Relaxed structures from a DFT study of W on Ir's site at the 1/2⟨110⟩ edge dislocation in Ir (Fm-3m)

They can include metastable forms and reference structures, such as a clean host or a free molecule. Learned potentials proposed many of the starting structures, and made any amorphous part.

The defect in the perfect supercell (Ir287W), relaxed in PBEsol with the first 48 atoms held:
288
Lattice="21.6691 0 0 10.8345 19.9043 0 0 0 9.383" pbc="T T T"
Ir 5.417 6.635 0
Ir 8.126 6.635 0
Ir 10.835 6.635 0
Ir 13.543 6.635 0
Ir 9.48 2.212 0.782
Ir 17.606 8.846 0.782
Ir 20.315 8.846 0.782
Ir 23.023 8.846 0.782
Ir 20.315 15.481 0.782
Ir 8.126 4.423 1.564
Ir 10.835 4.423 1.564
Ir 18.96 11.058 1.564
Ir 21.669 11.058 1.564
Ir 9.48 0 2.346
Ir 6.772 6.635 2.346
Ir 9.48 6.635 2.346
Ir 12.189 6.635 2.346
Ir 20.315 13.27 2.346
Ir 16.252 8.846 3.128
Ir 18.96 8.846 3.128
Ir 21.669 8.846 3.128
Ir 24.378 8.846 3.128
Ir 9.48 4.423 3.91
Ir 20.315 11.058 3.91
Ir 5.417 6.635 4.692
Ir 8.126 6.635 4.692
Ir 10.835 6.635 4.692
Ir 13.543 6.635 4.692
Ir 9.48 2.212 5.473
Ir 17.606 8.846 5.473
Ir 20.315 8.846 5.473
Ir 23.023 8.846 5.473
Ir 20.315 15.481 5.473
Ir 8.126 4.423 6.255
Ir 10.835 4.423 6.255
Ir 18.96 11.058 6.255
Ir 21.669 11.058 6.255
Ir 9.48 0 7.037
Ir 6.772 6.635 7.037
Ir 9.48 6.635 7.037
Ir 12.189 6.635 7.037
Ir 20.315 13.27 7.037
Ir 16.252 8.846 7.819
Ir 18.96 8.846 7.819
Ir 21.669 8.846 7.819
Ir 24.378 8.846 7.819
Ir 9.48 4.423 8.601
Ir 20.315 11.058 8.601
Ir 2.707 0 0
Ir 5.418 0.001 0.001
Ir 8.127 0.001 0
Ir 10.834 0 0
Ir 13.542 0.002 0.001
Ir 16.253 0 0
Ir 16.251 6.636 0
Ir 18.961 6.635 0
Ir 21.668 6.635 0.001
Ir 24.378 6.636 0
Ir 8.127 13.271 0
Ir 10.833 13.271 0
Ir 13.541 13.271 -0.001
Ir 18.961 13.27 0
Ir 21.669 13.269 0
Ir 24.377 13.269 -0.001
Ir 27.088 13.27 -0.001
Ir 1.365 2.23 0.787
Ir 4.065 2.212 0.782
Ir 6.773 2.212 0.783
Ir 12.188 2.212 0.782
Ir 14.895 2.212 0.782
Ir 17.595 2.23 0.787
Ir 20.314 2.21 0.78
Ir 6.771 8.845 0.782
Ir 9.48 8.846 0.781
Ir 12.189 8.845 0.782
Ir 14.897 8.846 0.783
Ir 25.732 8.845 0.782
Ir 9.48 15.492 0.775
Ir 12.19 15.48 0.783
Ir 14.897 15.482 0.779
Ir 17.607 15.481 0.782
Ir 23.023 15.48 0.781
Ir 25.733 15.482 0.78
Ir 28.439 15.479 0.783
Ir 2.71 4.425 1.565
Ir 5.419 4.424 1.564
Ir 13.542 4.424 1.564
Ir 16.25 4.425 1.565
Ir 18.961 4.425 1.563
Ir 21.668 4.425 1.563
Ir 8.125 11.056 1.564
Ir 10.835 11.056 1.564
Ir 13.543 11.058 1.564
Ir 16.252 11.057 1.563
Ir 24.377 11.057 1.563
Ir 27.086 11.057 1.563
Ir 10.827 17.693 1.552
Ir 13.542 17.694 1.562
Ir 16.254 17.692 1.566
Ir 18.962 17.693 1.564
Ir 21.668 17.693 1.564
Ir 24.375 17.692 1.566
Ir 27.087 17.693 1.561
Ir 29.802 17.693 1.551
Ir 1.353 0 2.343
Ir 4.061 -0.001 2.345
Ir 6.772 0 2.346
Ir 12.188 0 2.346
Ir 14.899 -0.001 2.344
Ir 17.606 0.001 2.342
Ir 4.062 6.632 2.346
Ir 14.899 6.633 2.346
Ir 17.606 6.636 2.346
Ir 20.315 6.634 2.348
Ir 23.024 6.636 2.346
Ir 12.187 13.271 2.346
Ir 14.899 13.269 2.345
Ir 17.606 13.27 2.346
Ir 23.023 13.269 2.345
Ir 25.731 13.269 2.345
Ir 28.443 13.271 2.345
Ir 20.314 0.001 2.35
Ir 9.48 13.252 2.359
Ir 2.71 2.211 3.129
Ir 5.418 2.212 3.128
Ir 8.126 2.211 3.128
Ir 10.834 2.212 3.128
Ir 13.542 2.211 3.128
Ir 16.25 2.211 3.129
Ir 18.959 2.211 3.123
Ir 21.67 2.211 3.124
Ir 5.418 8.847 3.128
Ir 8.126 8.845 3.127
Ir 10.835 8.845 3.128
Ir 13.543 8.847 3.127
Ir 10.834 15.484 3.129
Ir 13.543 15.481 3.126
Ir 16.252 15.482 3.127
Ir 18.96 15.481 3.127
Ir 21.669 15.481 3.127
Ir 24.377 15.481 3.128
Ir 27.087 15.481 3.126
Ir 29.796 15.484 3.129
Ir 4.064 4.423 3.911
Ir 6.772 4.423 3.91
Ir 12.189 4.423 3.91
Ir 14.897 4.423 3.91
Ir 17.606 4.423 3.909
Ir 20.314 4.425 3.908
Ir 23.023 4.422 3.909
Ir 6.772 11.059 3.91
Ir 9.48 11.056 3.911
Ir 12.189 11.058 3.91
Ir 14.898 11.058 3.909
Ir 17.606 11.058 3.909
Ir 23.023 11.058 3.909
Ir 25.731 11.058 3.909
Ir 12.211 17.692 3.91
Ir 14.902 17.693 3.91
Ir 17.61 17.693 3.91
Ir 20.315 17.693 3.91
Ir 23.02 17.692 3.909
Ir 25.727 17.692 3.909
Ir 28.419 17.693 3.909
Ir 31.149 17.693 3.91
Ir 2.708 -0.001 4.694
Ir 5.418 0 4.692
Ir 8.126 0 4.692
Ir 10.835 0 4.692
Ir 13.543 -0.001 4.692
Ir 16.252 0 4.693
Ir 16.252 6.635 4.692
Ir 18.96 6.636 4.692
Ir 21.669 6.636 4.692
Ir 24.377 6.634 4.692
Ir 8.125 13.27 4.696
Ir 10.836 13.271 4.696
Ir 13.545 13.27 4.69
Ir 16.253 13.27 4.691
Ir 18.961 13.27 4.691
Ir 21.669 13.27 4.692
Ir 24.377 13.27 4.691
Ir 27.085 13.27 4.69
Ir 10.834 19.901 4.69
Ir 29.796 19.901 4.69
Ir 1.352 2.21 5.474
Ir 4.064 2.212 5.475
Ir 6.771 2.212 5.474
Ir 12.189 2.211 5.473
Ir 14.896 2.212 5.475
Ir 17.608 2.209 5.473
Ir 20.315 2.228 5.46
Ir 6.771 8.845 5.473
Ir 9.48 8.847 5.471
Ir 12.189 8.845 5.473
Ir 14.896 8.849 5.474
Ir 25.733 8.849 5.474
Ir 9.481 15.48 5.469
Ir 12.188 15.48 5.477
Ir 14.896 15.481 5.475
Ir 17.607 15.481 5.473
Ir 23.023 15.481 5.473
Ir 25.734 15.482 5.475
Ir 28.441 15.48 5.477
Ir 2.709 4.423 6.256
Ir 5.418 4.424 6.256
Ir 13.543 4.424 6.256
Ir 16.252 4.423 6.255
Ir 18.96 4.425 6.255
Ir 21.67 4.425 6.255
Ir 8.127 11.056 6.257
Ir 10.834 11.056 6.256
Ir 13.545 11.056 6.255
Ir 16.253 11.057 6.255
Ir 24.376 11.057 6.255
Ir 27.085 11.056 6.255
Ir 10.828 17.693 6.268
Ir 13.543 17.692 6.258
Ir 16.255 17.693 6.253
Ir 18.962 17.693 6.255
Ir 21.668 17.693 6.256
Ir 24.375 17.693 6.253
Ir 27.088 17.691 6.257
Ir 29.803 17.692 6.268
Ir 1.356 0.002 7.036
Ir 4.062 -0.001 7.04
Ir 6.772 0.001 7.038
Ir 12.188 0 7.038
Ir 14.898 -0.001 7.04
Ir 17.605 0.001 7.037
Ir 4.063 6.636 7.037
Ir 14.898 6.635 7.037
Ir 17.606 6.636 7.037
Ir 20.315 6.635 7.038
Ir 23.024 6.636 7.037
Ir 9.48 13.271 7.04
Ir 12.2 13.251 7.032
Ir 14.9 13.269 7.037
Ir 17.608 13.269 7.037
Ir 23.022 13.269 7.037
Ir 25.73 13.269 7.037
Ir 28.429 13.251 7.033
Ir 31.149 19.893 7.044
Ir 2.707 2.211 7.82
Ir 5.418 2.212 7.82
Ir 8.126 2.212 7.819
Ir 10.834 2.212 7.819
Ir 13.542 2.212 7.82
Ir 16.253 2.21 7.82
Ir 18.962 2.21 7.819
Ir 21.668 2.21 7.819
Ir 5.417 8.845 7.819
Ir 8.127 8.846 7.819
Ir 10.834 8.846 7.819
Ir 13.544 8.845 7.819
Ir 10.828 15.492 7.823
Ir 13.541 15.481 7.819
Ir 16.253 15.479 7.819
Ir 18.961 15.481 7.819
Ir 21.668 15.481 7.819
Ir 24.377 15.48 7.819
Ir 27.088 15.481 7.819
Ir 29.802 15.491 7.822
Ir 4.064 4.423 8.601
Ir 6.772 4.423 8.601
Ir 12.188 4.423 8.601
Ir 14.898 4.423 8.601
Ir 17.606 4.426 8.6
Ir 20.315 4.42 8.6
Ir 23.023 4.425 8.6
Ir 6.772 11.056 8.603
Ir 9.48 11.061 8.602
Ir 12.189 11.055 8.603
Ir 14.897 11.058 8.602
Ir 17.607 11.058 8.601
Ir 23.023 11.058 8.601
Ir 25.732 11.057 8.601
Ir 12.175 17.693 8.601
Ir 14.916 17.693 8.6
Ir 17.606 17.692 8.601
Ir 20.315 17.693 8.601
Ir 23.024 17.693 8.601
Ir 25.714 17.693 8.602
Ir 28.454 17.693 8.601
W 31.149 17.693 8.601
Ir 16.253 13.269 9.382
Ir 10.828 19.894 9.38
Ir 29.801 19.894 9.38
